Relaxed structures from a DFT study of these cases:
- an antiparallel bilayer of PtSe2 in AbC AcB stacking; at -2% biaxial strain, sites lettered from the bottom, anions in capitals
- an antiparallel bilayer of PtSe2 midway between AbC AcB and AbC BaC stacking; at -2% biaxial strain, sites lettered from the bottom, anions in capitals
- an antiparallel bilayer of PtSe2 in AbC CbA stacking; at -2% biaxial strain, sites lettered from the bottom, anions in capitals
- an antiparallel bilayer of PtSe2 sliding from AbC AcB to AbC BaC stacking; at -2% biaxial strain, sites lettered from the bottom, anions in capitals
- an antiparallel bilayer of PtSe2 with its upper layer shifted 1/6 of the cell's long diagonal from AbC CbA stacking; at -2% biaxial strain, sites lettered from the bottom, anions in capitals
- an antiparallel bilayer of PtSe2 with its upper layer shifted 5/12 of the cell's long diagonal from AbC CbA stacking; at -2% biaxial strain, sites lettered from the bottom, anions in capitals

They can include metastable forms, forms that only their symmetry keeps from distorting, and reference structures, such as a clean host or a free molecule. Many lattices were held, and may come from another functional.

A free-standing sheet (1 Pt and 2 Se atoms), relaxed in r2SCAN+rVV10:
3
Lattice="3.1293 -1.8067 0 3.1293 1.8067 0 0 0 17" pbc="T T F"
Se 0 0 7.132
Pt 2.086 0 8.5
Se 4.172 0 9.868

A free-standing sheet (2 Pt and 4 Se atoms), relaxed in r2SCAN+rVV10:
6
Lattice="3.1293 -1.8067 0 3.1293 1.8067 0 0 0 23" pbc="T T F"
Se 0 0 6.832
Pt 2.086 0 8.2
Se 4.172 0 9.57
Se 4.172 0 13.43
Pt 2.086 0 14.8
Se 0 0 16.168

A free-standing sheet (2 Pt and 4 Se atoms), relaxed in r2SCAN+rVV10 with the layers' lateral shift held:
6
Lattice="3.1293 -1.8067 0 3.1293 1.8067 0 0 0 23" pbc="T T F"
Se 0.002 0 6.988
Pt 2.088 0 8.358
Se 4.169 0 9.726
Se 5.219 0 13.274
Pt 3.128 0 14.642
Se 1.041 0 16.012

A free-standing sheet (2 Pt and 4 Se atoms), relaxed in r2SCAN+rVV10:
6
Lattice="3.1293 -1.8067 0 3.1293 1.8067 0 0 0 23" pbc="T T F"
Se 0 0 7.232
Pt 2.086 0 8.605
Se 4.172 0 9.968
Se 0 0 13.03
Pt 4.172 0 14.397
Se 2.086 0 15.768

A free-standing sheet (2 Pt and 4 Se atoms), relaxed in r2SCAN+rVV10 with the layers' lateral shift held:
6
Lattice="3.1293 -1.8067 0 3.1293 1.8067 0 0 0 23" pbc="T T F"
Se 0 0 7.195
Pt 2.085 0 8.567
Se 4.174 0 9.931
Se 0.52 0 13.068
Pt 4.694 0 14.434
Se 2.609 0 15.805

A free-standing sheet (2 Pt and 4 Se atoms), relaxed in r2SCAN+rVV10 with the layers' lateral shift held:
6
Lattice="3.1293 -1.8067 0 3.1293 1.8067 0 0 0 23" pbc="T T F"
Se 0.001 0 7.16
Pt 2.085 0 8.53
Se 4.173 0 9.897
Se 1.044 0 13.103
Pt 5.214 0 14.47
Se 3.13 0 15.84

A free-standing sheet (1 Pt and 2 Se atoms), relaxed in r2SCAN+rVV10:
3
Lattice="3.1074 -1.8067 0 3.1074 1.8067 0 0 0 17" pbc="T T F"
Se 6.21 0 7.125
Pt 2.072 0 8.5
Se 4.148 0 9.875

A free-standing sheet (1 Pt and 2 Se atoms), relaxed in r2SCAN+rVV10:
3
Lattice="3.1512 -1.8067 0 3.1512 1.8067 0 0 0 17" pbc="T T F"
Se 0.005 0 7.14
Pt 2.101 0 8.5
Se 4.197 0 9.86

A free-standing sheet (1 Pt and 2 Se atoms), relaxed in rev-vdW-DF2:
3
Lattice="3.151 -1.8193 0 3.151 1.8193 0 0 0 17" pbc="T T F"
Se 0 0 7.127
Pt 2.101 0 8.5
Se 4.201 0 9.873

A free-standing sheet (2 Pt and 4 Se atoms), relaxed in rev-vdW-DF2:
6
Lattice="3.151 -1.8193 0 3.151 1.8193 0 0 0 23" pbc="T T F"
Se 0 0 6.872
Pt 2.101 0 8.246
Se 4.201 0 9.622
Se 4.201 0 13.378
Pt 2.101 0 14.754
Se 0 0 16.128

A free-standing sheet (2 Pt and 4 Se atoms), relaxed in rev-vdW-DF2 with the layers' lateral shift held:
6
Lattice="3.151 -1.8193 0 3.151 1.8193 0 0 0 23" pbc="T T F"
Se 0.002 0 7.035
Pt 2.103 0 8.411
Se 4.197 0 9.784
Se 5.255 0 13.215
Pt 3.149 0 14.59
Se 1.048 0 15.965

A free-standing sheet (2 Pt and 4 Se atoms), relaxed in rev-vdW-DF2:
6
Lattice="3.151 -1.8193 0 3.151 1.8193 0 0 0 23" pbc="T T F"
Se 0 0 7.308
Pt 2.101 0 8.688
Se 4.201 0 10.056
Se 0 0 12.94
Pt 4.201 0 14.315
Se 2.101 0 15.692

A free-standing sheet (2 Pt and 4 Se atoms), relaxed in rev-vdW-DF2 with the layers' lateral shift held:
6
Lattice="3.151 -1.8193 0 3.151 1.8193 0 0 0 23" pbc="T T F"
Se 0 0 7.265
Pt 2.098 0 8.644
Se 4.203 0 10.013
Se 0.523 0 12.984
Pt 4.726 0 14.358
Se 2.628 0 15.735

A free-standing sheet (2 Pt and 4 Se atoms), relaxed in rev-vdW-DF2 with the layers' lateral shift held:
6
Lattice="3.151 -1.8193 0 3.151 1.8193 0 0 0 23" pbc="T T F"
Se 0.002 0 7.229
Pt 2.099 0 8.607
Se 4.201 0 9.979
Se 1.05 0 13.021
Pt 5.25 0 14.393
Se 3.153 0 15.771

A free-standing sheet (1 Pt and 2 Se atoms), relaxed in rev-vdW-DF2:
3
Lattice="3.129 -1.8193 0 3.129 1.8193 0 0 0 17" pbc="T T F"
Se 6.253 0 7.119
Pt 2.086 0 8.5
Se 4.177 0 9.881

A free-standing sheet (1 Pt and 2 Se atoms), relaxed in rev-vdW-DF2:
3
Lattice="3.1731 -1.8193 0 3.1731 1.8193 0 0 0 17" pbc="T T F"
Se 0.005 0 7.134
Pt 2.115 0 8.5
Se 4.226 0 9.866

A free-standing sheet (1 Pt and 2 Se atoms), relaxed in optB86b-vdW:
3
Lattice="3.1485 -1.8178 0 3.1485 1.8178 0 0 0 17" pbc="T T F"
Se 0 0 7.126
Pt 2.099 0 8.5
Se 4.198 0 9.874

A free-standing sheet (2 Pt and 4 Se atoms), relaxed in optB86b-vdW:
6
Lattice="3.1485 -1.8178 0 3.1485 1.8178 0 0 0 23" pbc="T T F"
Se 0 0 6.872
Pt 2.099 0 8.248
Se 4.198 0 9.624
Se 4.198 0 13.376
Pt 2.099 0 14.752
Se 0 0 16.128

A free-standing sheet (2 Pt and 4 Se atoms), relaxed in optB86b-vdW with the layers' lateral shift held:
6
Lattice="3.1485 -1.8178 0 3.1485 1.8178 0 0 0 23" pbc="T T F"
Se 0.002 0 7.033
Pt 2.101 0 8.41
Se 4.194 0 9.784
Se 5.251 0 13.215
Pt 3.147 0 14.591
Se 1.047 0 15.967

A free-standing sheet (2 Pt and 4 Se atoms), relaxed in optB86b-vdW:
6
Lattice="3.1485 -1.8178 0 3.1485 1.8178 0 0 0 23" pbc="T T F"
Se 0 0 7.303
Pt 2.099 0 8.684
Se 4.198 0 10.053
Se 0 0 12.944
Pt 4.198 0 14.319
Se 2.099 0 15.697

A free-standing sheet (2 Pt and 4 Se atoms), relaxed in optB86b-vdW with the layers' lateral shift held:
6
Lattice="3.1485 -1.8178 0 3.1485 1.8178 0 0 0 23" pbc="T T F"
Se 0 0 7.26
Pt 2.097 0 8.64
Se 4.2 0 10.011
Se 0.523 0 12.987
Pt 4.722 0 14.362
Se 2.626 0 15.74

A free-standing sheet (2 Pt and 4 Se atoms), relaxed in optB86b-vdW with the layers' lateral shift held:
6
Lattice="3.1485 -1.8178 0 3.1485 1.8178 0 0 0 23" pbc="T T F"
Se 0.002 0 7.224
Pt 2.097 0 8.603
Se 4.198 0 9.976
Se 1.049 0 13.024
Pt 5.246 0 14.397
Se 3.15 0 15.776

A free-standing sheet (1 Pt and 2 Se atoms), relaxed in optB86b-vdW:
3
Lattice="3.1264 -1.8178 0 3.1264 1.8178 0 0 0 17" pbc="T T F"
Se 6.247 0 7.118
Pt 2.084 0 8.5
Se 4.174 0 9.882

A free-standing sheet (1 Pt and 2 Se atoms), relaxed in optB86b-vdW:
3
Lattice="3.1705 -1.8178 0 3.1705 1.8178 0 0 0 17" pbc="T T F"
Se 0.005 0 7.134
Pt 2.114 0 8.5
Se 4.222 0 9.866

A free-standing sheet (1 Pt and 2 Se atoms), relaxed in LDA:
3
Lattice="3.122 -1.8025 0 3.122 1.8025 0 0 0 17" pbc="T T F"
Se 0 0 7.16
Pt 2.081 0 8.5
Se 4.163 0 9.84

A free-standing sheet (2 Pt and 4 Se atoms), relaxed in LDA:
6
Lattice="3.122 -1.8025 0 3.122 1.8025 0 0 0 23" pbc="T T F"
Se 0 0 6.953
Pt 2.081 0 8.294
Se 4.163 0 9.635
Se 4.163 0 13.365
Pt 2.081 0 14.706
Se 0 0 16.047

A free-standing sheet (2 Pt and 4 Se atoms), relaxed in LDA with the layers' lateral shift held:
6
Lattice="3.122 -1.8025 0 3.122 1.8025 0 0 0 23" pbc="T T F"
Se 0.001 0 7.14
Pt 2.084 0 8.483
Se 4.159 0 9.823
Se 5.206 0 13.177
Pt 3.12 0 14.518
Se 1.039 0 15.86

A free-standing sheet (2 Pt and 4 Se atoms), relaxed in LDA:
6
Lattice="3.122 -1.8025 0 3.122 1.8025 0 0 0 23" pbc="T T F"
Se 0 0 7.457
Pt 2.081 0 8.805
Se 4.163 0 10.141
Se 0 0 12.855
Pt 4.163 0 14.199
Se 2.081 0 15.543

A free-standing sheet (2 Pt and 4 Se atoms), relaxed in LDA with the layers' lateral shift held:
6
Lattice="3.122 -1.8025 0 3.122 1.8025 0 0 0 23" pbc="T T F"
Se 0.001 0 7.411
Pt 2.079 0 8.758
Se 4.165 0 10.095
Se 0.518 0 12.903
Pt 4.683 0 14.244
Se 2.604 0 15.589

A free-standing sheet (2 Pt and 4 Se atoms), relaxed in LDA with the layers' lateral shift held:
6
Lattice="3.122 -1.8025 0 3.122 1.8025 0 0 0 23" pbc="T T F"
Se 0.002 0 7.372
Pt 2.079 0 8.718
Se 4.162 0 10.057
Se 1.04 0 12.943
Pt 5.201 0 14.282
Se 3.124 0 15.628

A free-standing sheet (1 Pt and 2 Se atoms), relaxed in LDA:
3
Lattice="3.1001 -1.8025 0 3.1001 1.8025 0 0 0 17" pbc="T T F"
Se 6.195 0 7.153
Pt 2.067 0 8.5
Se 4.139 0 9.847

A free-standing sheet (1 Pt and 2 Se atoms), relaxed in LDA:
3
Lattice="3.1439 -1.8025 0 3.1439 1.8025 0 0 0 17" pbc="T T F"
Se 0.005 0 7.168
Pt 2.096 0 8.5
Se 4.187 0 9.832

A free-standing sheet (2 Pt and 4 Se atoms), relaxed in r2SCAN+rVV10 with the layers' lateral shift held:
6
Lattice="3.1293 -1.8067 0 3.1293 1.8067 0 0 0 23" pbc="T T F"
Se 3.13 1.805 7.082
Pt 2.085 -0.002 8.452
Se 4.173 0.004 9.819
Se 1.043 0.448 13.181
Pt 5.215 0.453 14.548
Se 3.13 0.454 15.918
